Relaxed structures from a DFT study of these cases:
- Sn on Ga's site with added H near the interface of amorphous Al2O3 on amorphous InGa3Zn2O8
- Sn on Ga's site near the interface of amorphous Al2O3 on amorphous InGa3Zn2O8

They can include metastable forms and reference structures, such as a clean host or a free molecule. Learned potentials proposed many of the starting structures, and made any amorphous part.

A periodic cell (Al52Ga29In10O158SnZn20, net moment 1 μB), relaxed in HSE06:
270
Lattice="11 0 0 0 11 0 0 0 25.3497" pbc="T T T"
Ga 8.369 3.938 0.211
O 7.877 9.36 0.196
O 0.276 9.899 0.262
In 2.522 3.902 0.402
Zn 7.564 0.301 0.682
Zn 3.584 0.682 0.657
O 5.605 7.198 0.667
Ga 5.54 5.238 0.915
Ga 9.588 9.075 0.914
Ga 3.443 7.343 0.953
O 3.688 5.473 1.095
O 8.96 5.493 1.111
O 1.52 7.718 1.149
O 5.794 3.179 1.18
In 10.989 6.188 1.218
O 8.984 2.855 1.577
O 0.348 0.984 1.731
O 2.976 2.302 1.65
Zn 10.931 2.87 1.657
O 3.284 10.117 1.715
Zn 1.439 9.701 1.875
O 8.996 10.537 2.116
O 6.296 0.335 2.159
O 0.772 4.475 2.303
O 9.892 7.791 2.313
Ga 6.064 2.077 2.586
O 6.009 5.511 2.738
Zn 8.321 6.402 2.749
O 3.948 7.827 2.715
O 7.265 8.005 3.041
Ga 10.294 0.374 3.135
Zn 8.705 3.642 3.277
Ga 5.634 7.288 3.257
Ga 2.84 2.005 3.431
Ga 3.864 9.877 3.422
In 7.312 10.006 3.452
O 0.389 9.834 3.585
O 4.67 2.519 3.827
Zn 4.803 4.548 3.85
O 0.983 6.731 3.849
O 7.295 2.413 3.918
Ga 10.735 8.07 3.947
Ga 1.289 4.825 4.04
O 2.874 0.345 4.114
O 10.018 1.854 4.255
O 8.723 5.228 4.277
Zn 2.839 7.132 4.258
O 5.438 9.775 4.353
O 1.776 2.954 4.54
O 3.137 5.204 4.615
O 8.676 10.666 4.917
O 2.987 8.909 4.992
O 5.173 7.224 5.083
Zn 1.622 10.314 5.112
Ga 8.333 1.507 5.201
Ga 5.51 2.428 5.529
O 5.946 4.232 5.564
O 10.078 8.01 5.632
Zn 10.709 2.935 5.849
O 0.559 4.71 5.785
Ga 4.66 8.857 5.911
O 6.679 1.141 6.103
In 7.856 4.958 6.186
Zn 4.89 5.827 6.309
O 8.776 2.851 6.487
In 2.473 3.828 6.456
Zn 10.775 6.326 6.579
O 4.069 2.404 6.702
In 9.172 9.576 6.691
O 0.635 10.276 6.725
O 4.595 10.428 6.972
O 7.145 9.158 7.194
O 0.968 2.505 7.439
Ga 6.367 10.808 7.373
O 9.228 5.699 7.469
O 1.337 7.051 7.516
O 3.714 5.039 7.648
O 6.362 5.992 7.588
Zn 1.501 0.646 7.737
O 4.295 8.032 7.699
Ga 0.889 8.754 7.833
O 8.851 0.248 8.085
Ga 4.449 1.877 8.414
In 8.057 2.215 8.488
Zn 2.99 6.695 8.463
O 10.142 8.867 8.507
Ga 3.913 9.75 8.628
O 6.134 1.141 8.699
In 6.266 7.81 8.694
O 3.15 0.687 8.85
Ga 5.458 4.777 8.84
O 2.125 9.394 8.983
O 7.128 3.982 9.056
Ga 0.367 2.747 9.211
Zn 8.799 5.145 9.244
O 9.655 3.23 9.561
O 4.468 3.266 9.622
O 5.511 9.646 9.622
O 0.272 0.859 9.675
O 4.857 6.271 9.834
Ga 9.598 10.936 9.796
O 1.603 3.948 9.889
Ga 9.53 7.906 9.947
O 7.823 7.236 9.954
Zn 1.943 10.996 10.328
O 10.163 6.255 10.366
Zn 6.302 0.229 10.563
O 8.227 1.015 10.576
Ga 3.073 3.258 10.81
O 2.296 6.899 10.907
O 9.774 9.469 11.028
In 0.745 5.369 11.26
O 2.996 9.806 11.396
O 2.428 1.69 11.532
In 9.149 2.607 11.693
Sn 4.205 6.438 11.693
Zn 7.792 6.321 11.758
O 5.332 1.028 12.076
O 10.96 3.554 12.119
O 3.528 4.561 12.08
Ga 2.126 8.412 12.088
O 8.172 4.475 12.163
O 5.993 6.989 12.366
Zn 3.681 0.184 12.56
O 10.279 1.048 12.847
Ga 1.059 1.491 12.826
Ga 9.784 9.111 12.884
O 8.425 7.847 12.99
O 0.555 8.321 13.079
O 3.438 7.584 13.172
Ga 6.195 1.852 13.434
O 0.71 5.634 13.362
O 1.969 0.017 13.555
O 8.033 2.114 13.641
Ga 6.686 8.265 13.582
O 5.992 3.664 13.708
Zn 4.119 4.09 13.834
O 6.529 10.051 13.827
Al 0.15 4.049 13.885
Al 7.825 4.092 13.851
O 1.364 2.761 14.063
Al 0.703 7.046 14.354
O 9.677 10.019 14.477
Ga 9.429 0.943 14.603
O 9.525 4.037 14.624
O 7.483 5.608 14.814
Al 3.735 7.53 14.997
O 5.511 1.366 15.148
O 4.19 5.707 15.05
O 5.772 7.609 15.136
O 3.402 9.336 15.204
Al 2.034 10.477 15.205
O 2.076 6.819 15.38
O 10.318 7.276 15.372
Al 6.463 10.848 15.366
O 3.307 3.425 15.549
Al 5.872 5.783 15.653
Al 1.479 2.507 15.842
Al 8.757 6.493 15.764
O 8.056 0.388 15.938
O 10.546 1.915 15.897
O 0.838 4.29 15.879
Al 2.532 5.121 15.887
Al 9.96 8.996 15.976
O 2.311 0.965 16.087
O 8.281 8.218 16.128
O 0.687 9.66 16.065
Al 4.809 2.693 16.207
Al 9.829 3.565 16.401
O 5.836 4.126 16.513
O 5.769 9.796 16.572
Al 6.625 8.213 16.78
Al 4.107 9.383 16.85
O 8.138 2.877 16.985
O 9.021 5.184 16.958
O 4.068 7.646 17.028
O 6.725 6.37 17.201
Al 7.358 4.423 17.389
Al 8.018 1.215 17.506
O 2.636 5.287 17.63
O 4.373 1.94 17.696
O 2.914 10.217 17.699
O 1.61 2.583 17.791
Al 1.174 9.634 17.798
Al 2.74 1.044 17.947
O 10.254 9.13 18.122
O 10.396 3.49 18.206
Al 2.891 6.963 18.155
O 1.456 7.968 18.254
O 6.604 0.61 18.363
Al 1.256 4.342 18.366
O 9.44 0.845 18.486
Al 10.994 1.825 18.546
O 6.91 8.519 18.511
O 0.949 0.232 18.595
O 0.197 5.745 18.598
Al 9.542 5.071 18.962
Al 7.323 6.822 18.965
Al 10.816 7.446 18.974
O 7.581 4.787 19.106
O 9.068 6.869 19.098
Al 5.21 1.54 19.235
Al 9.554 10.285 19.346
Al 6.45 10.034 19.457
O 4.753 9.365 19.586
O 3.452 0.948 19.698
O 3.535 6.795 19.767
O 6.046 2.895 20.143
O 1.96 4.26 20.082
O 6.027 6.432 20.113
O 8.068 10.136 20.221
O 0.551 1.92 20.256
Al 1.07 0.173 20.481
Al 6.215 4.686 20.538
O 5.772 0.447 20.641
Al 4.97 7.843 20.587
O 2.162 9.746 20.588
O 9.869 4.705 20.679
O 0.258 7.496 20.689
Al 3.841 10.46 20.674
Al 3.026 5.501 20.829
O 10.528 10.342 20.777
Al 1.394 3.04 21.253
O 4.444 4.587 21.386
Al 6.662 1.796 21.487
Al 0.132 5.824 21.543
Al 1.8 8.16 21.528
O 6.335 8.683 21.464
O 1.89 6.269 21.927
O 3.68 8.228 21.851
Al 7.71 9.605 21.873
O 8.336 2.354 21.958
O 7.265 4.875 22.029
Al 8.948 4.213 22.137
O 1.088 0.422 22.271
O 2.764 2.453 22.261
O 0.507 4.002 22.392
O 3.983 10.929 22.477
Al 10.71 10.192 22.589
Al 4.217 3.379 22.659
O 9.181 9.065 22.704
O 7.195 0.127 22.823
O 5.703 2.441 22.84
O 9.862 6.03 22.771
Al 2.561 0.826 23.04
O 0.898 8.843 23.027
Al 6.649 5.778 23.426
O 5.087 6.42 23.37
Al 8.539 1.395 23.457
Al 9.329 7.482 23.533
Al 4.291 7.933 23.452
Al 5.46 10.828 23.492
O 10.023 0.485 23.865
O 9.319 3.746 23.924
O 7.651 7.13 23.993
Al 0.084 3.968 24.062
O 5.488 9.154 24.076
O 4.114 3.49 24.413
O 2.969 8.045 24.607
O 2.144 0.553 24.687
Al 5.762 2.581 24.761
O 6.699 4.603 24.813
Al 1.13 8.404 24.766
O 5.164 0.858 24.884
O 7.576 1.909 24.854
O 0.972 5.154 24.989
O 10.345 7.711 24.97
Al 6.657 8.206 25.029
O 0.559 2.595 25.06
Al 0.439 0.755 25.218

A periodic cell (Al52Ga29HIn10O158SnZn20), relaxed in r2SCAN:
271
Lattice="11 0 0 0 11 0 0 0 25.3497" pbc="T T T"
Ga 8.354 3.877 0.233
O 7.875 9.362 0.221
O 0.273 9.896 0.279
In 2.502 3.896 0.438
Zn 7.594 0.316 0.698
Zn 3.599 0.67 0.667
O 5.645 7.191 0.786
Ga 5.538 5.22 0.944
Ga 9.587 9.065 0.932
Ga 3.397 7.33 0.997
O 8.947 5.435 1.15
O 3.683 5.468 1.142
O 5.79 3.162 1.208
In 10.969 6.171 1.228
O 1.493 7.716 1.187
O 8.968 2.784 1.61
O 2.989 2.28 1.664
Zn 10.914 2.846 1.701
O 3.287 10.093 1.703
O 0.364 0.966 1.77
Zn 1.436 9.713 1.895
O 6.286 0.299 2.142
O 8.996 10.531 2.132
O 0.794 4.445 2.296
O 9.872 7.764 2.328
Ga 6.04 2.034 2.596
O 6.021 5.465 2.778
Zn 8.308 6.353 2.775
O 3.918 7.817 2.751
O 7.282 7.961 3.118
Ga 10.294 0.345 3.171
Ga 5.626 7.261 3.226
Zn 8.686 3.589 3.299
Ga 2.821 1.969 3.438
Ga 3.845 9.834 3.423
In 7.307 9.982 3.458
O 0.388 9.802 3.602
O 4.656 2.464 3.85
O 7.273 2.346 3.948
Zn 4.814 4.492 3.873
O 0.996 6.704 3.861
Ga 1.288 4.801 4.04
Ga 10.737 8.037 3.95
O 2.84 0.303 4.109
O 10.006 1.84 4.269
O 8.743 5.173 4.295
Zn 2.851 7.104 4.33
O 5.427 9.78 4.352
O 1.743 2.913 4.544
O 3.14 5.156 4.617
O 8.715 10.629 4.911
O 2.979 8.89 5.034
O 5.144 7.211 5.074
Zn 1.614 10.29 5.139
Ga 8.328 1.455 5.234
Ga 5.534 2.348 5.541
O 5.947 4.167 5.584
O 10.078 7.956 5.635
Zn 10.725 2.907 5.827
O 0.557 4.687 5.79
Ga 4.688 8.859 5.92
O 6.701 1.073 6.171
In 7.859 4.94 6.205
Zn 4.873 5.803 6.282
O 8.802 2.815 6.495
In 2.478 3.808 6.45
Zn 10.792 6.299 6.59
O 4.055 2.366 6.679
In 9.136 9.511 6.687
O 0.577 10.254 6.715
O 4.571 10.44 6.957
O 7.097 9.09 7.119
O 0.975 2.468 7.428
O 9.254 5.679 7.49
O 6.386 5.967 7.512
O 1.377 7.019 7.491
Ga 6.344 10.741 7.524
O 3.709 5.029 7.624
Zn 1.49 0.598 7.726
O 4.271 8.028 7.735
Ga 0.883 8.711 7.811
O 8.786 0.171 8.114
Ga 4.422 1.879 8.404
In 8.067 2.194 8.463
O 10.133 8.791 8.472
Zn 2.987 6.657 8.552
Ga 3.878 9.757 8.607
O 6.129 1.231 8.708
In 6.232 7.756 8.676
O 3.127 0.697 8.848
Ga 5.492 4.716 8.782
O 2.079 9.449 8.944
O 7.176 3.981 9.015
Ga 0.39 2.769 9.195
Zn 8.829 5.118 9.262
O 5.626 9.802 9.412
O 9.67 3.221 9.542
O 4.478 3.267 9.601
O 0.239 0.882 9.66
O 4.94 6.165 9.745
O 1.614 4.001 9.821
Ga 9.575 10.948 9.816
Ga 9.503 7.906 9.946
O 7.775 7.305 9.986
Zn 1.889 0.071 10.326
O 10.094 6.244 10.404
Zn 6.29 0.311 10.556
O 8.214 1.041 10.572
Ga 3.1 3.386 10.801
O 2.196 6.954 10.764
H 4.504 8.312 10.919
O 9.785 9.486 11
In 0.778 5.423 11.24
O 2.906 9.91 11.384
O 2.44 1.798 11.499
Sn 4.325 6.711 11.579
In 9.159 2.628 11.686
Zn 7.835 6.321 11.756
O 3.537 4.748 11.996
Ga 2.12 8.423 12.007
O 5.316 1.054 12.061
O 10.995 3.576 12.084
O 8.19 4.474 12.146
Zn 3.645 0.263 12.546
O 6.085 6.817 12.549
O 10.279 1.075 12.806
Ga 1.054 1.586 12.778
Ga 9.81 9.149 12.873
O 8.48 7.864 12.971
O 0.563 8.374 13.05
O 3.326 7.569 13.18
O 0.69 5.682 13.349
Ga 6.176 1.894 13.42
O 1.952 0.113 13.535
O 8.023 2.135 13.629
Ga 6.737 8.246 13.595
O 5.98 3.703 13.696
Zn 4.128 4.257 13.742
Al 7.819 4.124 13.843
O 6.56 10.045 13.801
Al 0.146 4.098 13.863
O 1.35 2.814 14.056
Al 0.725 7.103 14.334
O 9.691 10.061 14.464
Ga 9.435 0.975 14.59
O 9.527 4.055 14.604
O 7.501 5.636 14.819
Al 3.705 7.563 14.969
O 5.504 1.384 15.122
O 4.186 5.756 15.061
O 5.774 7.651 15.148
O 3.389 9.381 15.175
Al 2.022 10.528 15.168
Al 6.471 10.869 15.33
O 2.059 6.852 15.41
O 10.334 7.322 15.36
O 3.303 3.472 15.505
Al 5.876 5.826 15.642
Al 1.496 2.541 15.829
Al 8.781 6.528 15.753
O 8.061 0.41 15.924
O 10.552 1.932 15.89
O 0.825 4.317 15.902
Al 2.534 5.153 15.888
Al 9.963 9.037 15.976
O 2.327 0.995 16.079
O 8.28 8.252 16.108
O 0.695 9.704 16.057
Al 4.802 2.737 16.163
Al 9.852 3.602 16.392
O 5.842 4.16 16.491
O 5.77 9.846 16.561
Al 6.619 8.25 16.766
Al 4.103 9.429 16.81
O 8.147 2.911 16.964
O 9.038 5.22 16.953
O 4.07 7.697 17.03
O 6.726 6.403 17.204
Al 7.362 4.457 17.375
Al 8.031 1.25 17.485
O 2.652 5.314 17.636
O 4.382 1.989 17.67
O 2.941 10.25 17.716
O 1.616 2.606 17.791
Al 1.192 9.668 17.79
Al 2.754 1.08 17.938
O 10.248 9.158 18.111
O 10.395 3.508 18.21
Al 2.905 6.999 18.158
O 6.609 0.659 18.349
O 1.461 8.002 18.256
Al 1.267 4.367 18.365
O 9.43 0.86 18.498
O 6.921 8.57 18.492
O 0.956 0.253 18.601
Al 10.993 1.843 18.553
O 0.204 5.769 18.605
Al 9.544 5.093 18.961
Al 7.325 6.865 18.953
Al 10.823 7.475 18.971
O 7.587 4.812 19.1
O 9.072 6.902 19.102
Al 5.212 1.601 19.219
Al 6.456 10.103 19.399
Al 9.532 10.29 19.354
O 3.47 0.996 19.691
O 4.797 9.39 19.651
O 3.53 6.829 19.782
O 6.042 2.944 20.142
O 1.964 4.271 20.087
O 6.034 6.471 20.109
O 8.04 10.118 20.241
O 0.545 1.932 20.267
Al 1.063 0.183 20.489
Al 6.226 4.729 20.536
O 5.782 0.493 20.633
Al 4.978 7.865 20.637
O 2.188 9.776 20.606
O 9.867 4.725 20.681
O 0.262 7.528 20.693
Al 3.863 10.52 20.678
Al 3.021 5.523 20.833
O 10.519 10.349 20.783
Al 1.391 3.054 21.262
O 4.448 4.633 21.409
Al 6.648 1.843 21.489
Al 0.121 5.851 21.544
Al 1.81 8.175 21.541
O 6.32 8.618 21.621
O 1.875 6.271 21.94
O 3.673 8.202 21.897
Al 7.691 9.588 21.9
O 8.331 2.359 21.97
O 7.266 4.897 22.04
Al 8.956 4.231 22.151
O 1.086 0.43 22.285
O 2.767 2.466 22.27
O 0.486 3.994 22.406
O 3.996 10.939 22.492
Al 10.706 10.194 22.6
Al 4.207 3.417 22.679
O 9.179 9.066 22.723
O 9.851 6.042 22.775
O 7.186 0.113 22.859
O 5.702 2.485 22.851
O 0.9 8.85 23.044
Al 2.564 0.836 23.054
Al 8.526 1.376 23.461
Al 6.648 5.77 23.46
O 5.075 6.395 23.491
Al 4.285 7.917 23.495
Al 5.459 10.8 23.53
Al 9.312 7.483 23.553
O 10.02 0.484 23.885
O 9.314 3.763 23.945
Al 0.079 3.966 24.081
O 7.647 7.115 24.051
O 5.453 9.144 24.168
O 4.098 3.499 24.44
O 2.95 8.023 24.641
O 2.146 0.557 24.705
Al 5.752 2.597 24.771
O 6.689 4.573 24.833
Al 1.121 8.396 24.782
O 5.163 0.872 24.893
O 7.581 1.921 24.868
O 0.971 5.17 24.989
O 10.336 7.7 24.988
O 0.546 2.596 25.097
Al 6.65 8.194 25.086
Al 0.439 0.751 25.24

A periodic cell (Al52Ga29HIn10O158SnZn20, charge +1, net moment 1 μB), relaxed in r2SCAN:
271
Lattice="11 0 0 0 11 0 0 0 25.3497" pbc="T T T"
Ga 8.359 3.883 0.218
O 7.874 9.375 0.228
O 0.286 9.905 0.288
In 2.508 3.906 0.43
Zn 7.574 0.322 0.684
Zn 3.603 0.679 0.667
O 5.615 7.206 0.753
Ga 5.543 5.228 0.925
Ga 9.595 9.083 0.923
Ga 3.436 7.342 0.99
O 8.958 5.441 1.14
O 5.799 3.178 1.197
O 3.689 5.47 1.161
In 10.983 6.184 1.227
O 1.517 7.722 1.189
O 8.976 2.798 1.606
O 2.996 2.291 1.662
Zn 10.919 2.873 1.686
O 3.298 10.111 1.722
O 0.391 0.996 1.758
Zn 1.454 9.685 1.898
O 6.282 0.319 2.145
O 9.01 10.548 2.138
O 0.801 4.463 2.302
O 9.877 7.784 2.322
Ga 6.043 2.057 2.588
Zn 8.319 6.395 2.742
O 6.032 5.481 2.758
O 3.937 7.832 2.768
Ga 10.332 0.367 3.136
O 7.275 7.988 3.08
Zn 8.653 3.669 3.248
Ga 5.638 7.262 3.245
Ga 2.813 1.982 3.433
Ga 3.871 9.871 3.435
In 7.315 10 3.436
O 0.396 9.814 3.61
O 4.649 2.503 3.83
Zn 4.766 4.532 3.808
O 7.279 2.398 3.932
O 0.978 6.721 3.863
Ga 1.284 4.821 4.049
Ga 10.72 8.054 3.955
O 2.86 0.327 4.139
O 10.037 1.807 4.287
O 8.752 5.225 4.275
Zn 2.819 7.138 4.296
O 5.444 9.819 4.386
O 1.76 2.944 4.553
O 3.141 5.206 4.646
O 8.61 10.646 4.975
O 5.23 7.223 5.109
O 2.996 8.897 5.056
Zn 1.62 10.3 5.141
Ga 8.351 1.508 5.2
Ga 5.517 2.445 5.511
O 5.931 4.245 5.535
O 10.065 7.97 5.646
Zn 10.724 2.929 5.816
O 0.553 4.711 5.8
Ga 4.699 8.843 5.906
O 6.711 1.219 6.18
In 7.85 4.97 6.17
Zn 4.839 5.796 6.276
O 8.799 2.879 6.475
In 2.466 3.819 6.475
Zn 10.76 6.301 6.599
O 4.078 2.394 6.696
In 9.167 9.542 6.697
O 0.596 10.229 6.733
O 4.647 10.419 6.984
O 7.125 9.136 7.311
Ga 6.429 10.826 7.343
O 0.95 2.497 7.433
O 9.189 5.745 7.497
O 1.335 7.012 7.541
O 6.332 5.932 7.565
Zn 1.394 0.633 7.739
O 3.704 5.039 7.677
O 4.283 8.035 7.754
Ga 0.861 8.71 7.85
O 8.821 0.244 8.07
Ga 4.429 1.821 8.394
In 8.055 2.221 8.448
O 10.119 8.872 8.525
Ga 3.808 9.757 8.531
Zn 2.959 6.668 8.561
O 6.103 1.059 8.749
In 6.238 7.706 8.682
O 3.098 0.641 8.797
Ga 5.427 4.72 8.819
O 2.071 9.35 9.044
O 7.11 3.954 9.08
Ga 0.359 2.754 9.205
Zn 8.785 5.129 9.258
O 4.462 3.203 9.617
O 9.648 3.24 9.554
O 0.265 0.847 9.655
O 4.882 6.225 9.842
Ga 9.588 10.924 9.782
O 1.611 3.956 9.854
O 5.261 9.649 9.877
O 7.788 7.277 9.978
Ga 9.509 7.91 9.966
Zn 1.95 10.98 10.342
O 10.135 6.25 10.368
Zn 6.327 0.433 10.636
O 8.227 1.032 10.565
H 4.675 9.469 10.655
Ga 3.059 3.235 10.796
O 2.327 6.896 10.845
O 9.771 9.482 11.027
In 0.749 5.37 11.243
O 3.1 9.797 11.411
O 2.399 1.66 11.492
In 9.144 2.626 11.691
Sn 4.224 6.39 11.715
Zn 7.803 6.337 11.765
O 5.271 1.094 12.104
O 10.989 3.531 12.111
O 3.486 4.527 12.082
O 8.181 4.499 12.145
Ga 2.142 8.408 12.057
O 6.005 7.031 12.341
Zn 3.64 0.236 12.625
O 10.241 1.037 12.822
Ga 1.012 1.521 12.789
Ga 9.792 9.144 12.886
O 8.44 7.862 12.985
O 0.569 8.341 13.047
O 3.424 7.567 13.156
O 0.709 5.651 13.338
O 1.913 0.015 13.515
Ga 6.173 1.909 13.455
O 8.014 2.144 13.634
Ga 6.702 8.287 13.586
O 5.974 3.725 13.68
Zn 4.078 4.07 13.844
Al 7.828 4.123 13.84
O 6.525 10.082 13.795
Al 0.173 4.065 13.898
O 1.388 2.757 14.042
Al 0.701 7.068 14.336
O 9.683 10.034 14.484
Ga 9.422 0.952 14.603
O 9.527 4.051 14.602
O 7.481 5.639 14.79
O 4.18 5.716 15.033
Al 3.729 7.542 14.985
O 5.759 7.627 15.117
O 5.497 1.391 15.15
O 3.39 9.359 15.168
Al 2.007 10.488 15.177
Al 6.458 10.869 15.346
O 2.068 6.842 15.37
O 10.32 7.295 15.361
O 3.295 3.435 15.561
Al 5.866 5.795 15.636
Al 8.76 6.511 15.747
Al 1.488 2.511 15.832
O 0.832 4.304 15.832
O 8.051 0.401 15.927
O 10.547 1.927 15.878
Al 2.521 5.144 15.883
Al 9.957 9.011 15.996
O 2.316 0.963 16.071
O 8.268 8.236 16.106
O 0.689 9.669 16.064
Al 4.8 2.711 16.222
Al 9.821 3.581 16.391
O 5.834 4.14 16.5
O 5.762 9.817 16.55
Al 6.614 8.229 16.768
Al 4.096 9.409 16.815
O 9.016 5.2 16.941
O 8.131 2.889 16.967
O 4.062 7.67 17.012
O 6.712 6.387 17.192
Al 7.353 4.438 17.387
Al 8.016 1.231 17.5
O 2.632 5.304 17.625
O 4.361 1.96 17.706
O 2.928 10.226 17.713
O 1.605 2.597 17.779
Al 1.181 9.647 17.799
Al 2.733 1.052 17.953
O 10.243 9.143 18.111
O 10.385 3.496 18.198
Al 2.9 6.983 18.16
O 6.592 0.633 18.349
O 1.454 7.979 18.253
Al 1.268 4.351 18.387
O 9.426 0.848 18.494
O 6.913 8.55 18.493
O 0.953 0.247 18.593
Al 10.983 1.834 18.554
O 0.198 5.749 18.6
Al 9.538 5.078 18.965
Al 7.321 6.848 18.956
Al 10.818 7.454 18.975
O 7.584 4.798 19.103
O 9.067 6.885 19.091
Al 5.197 1.571 19.248
Al 6.449 10.078 19.416
Al 9.532 10.28 19.357
O 4.782 9.373 19.634
O 3.445 0.963 19.712
O 3.533 6.811 19.776
O 6.039 2.921 20.147
O 1.973 4.26 20.09
O 6.03 6.453 20.107
O 8.042 10.113 20.236
O 0.546 1.931 20.26
Al 1.069 0.18 20.487
Al 6.217 4.71 20.542
O 5.779 0.47 20.641
Al 4.979 7.851 20.628
O 2.168 9.753 20.595
O 9.867 4.716 20.683
O 0.254 7.511 20.694
Al 3.845 10.478 20.689
Al 3.025 5.516 20.839
O 10.521 10.351 20.781
Al 1.395 3.043 21.266
O 4.45 4.621 21.406
Al 6.655 1.819 21.495
Al 1.801 8.166 21.541
Al 0.123 5.838 21.555
O 6.326 8.624 21.587
O 1.88 6.272 21.94
O 3.674 8.214 21.882
Al 7.696 9.59 21.899
O 8.336 2.358 21.962
O 7.266 4.893 22.037
Al 8.948 4.218 22.145
O 1.092 0.43 22.28
O 2.772 2.463 22.273
O 0.501 4.003 22.402
O 3.993 10.93 22.493
Al 10.709 10.196 22.599
Al 4.212 3.41 22.678
O 9.182 9.068 22.724
O 7.192 0.123 22.85
O 9.854 6.035 22.786
O 5.703 2.473 22.851
O 0.902 8.85 23.042
Al 2.568 0.834 23.052
Al 6.652 5.783 23.447
Al 8.542 1.391 23.462
O 5.078 6.406 23.457
Al 4.289 7.929 23.482
Al 5.461 10.813 23.522
Al 9.32 7.484 23.555
O 10.03 0.488 23.886
O 9.321 3.746 23.935
O 7.65 7.127 24.049
Al 0.085 3.978 24.075
O 5.465 9.153 24.145
O 4.109 3.509 24.438
O 2.962 8.035 24.637
O 2.156 0.558 24.704
Al 5.757 2.6 24.765
O 6.697 4.589 24.822
Al 1.134 8.403 24.781
O 5.174 0.873 24.897
O 7.585 1.931 24.864
O 0.976 5.181 24.987
O 10.344 7.712 24.991
O 0.56 2.608 25.088
Al 6.651 8.209 25.077
Al 0.453 0.761 25.235
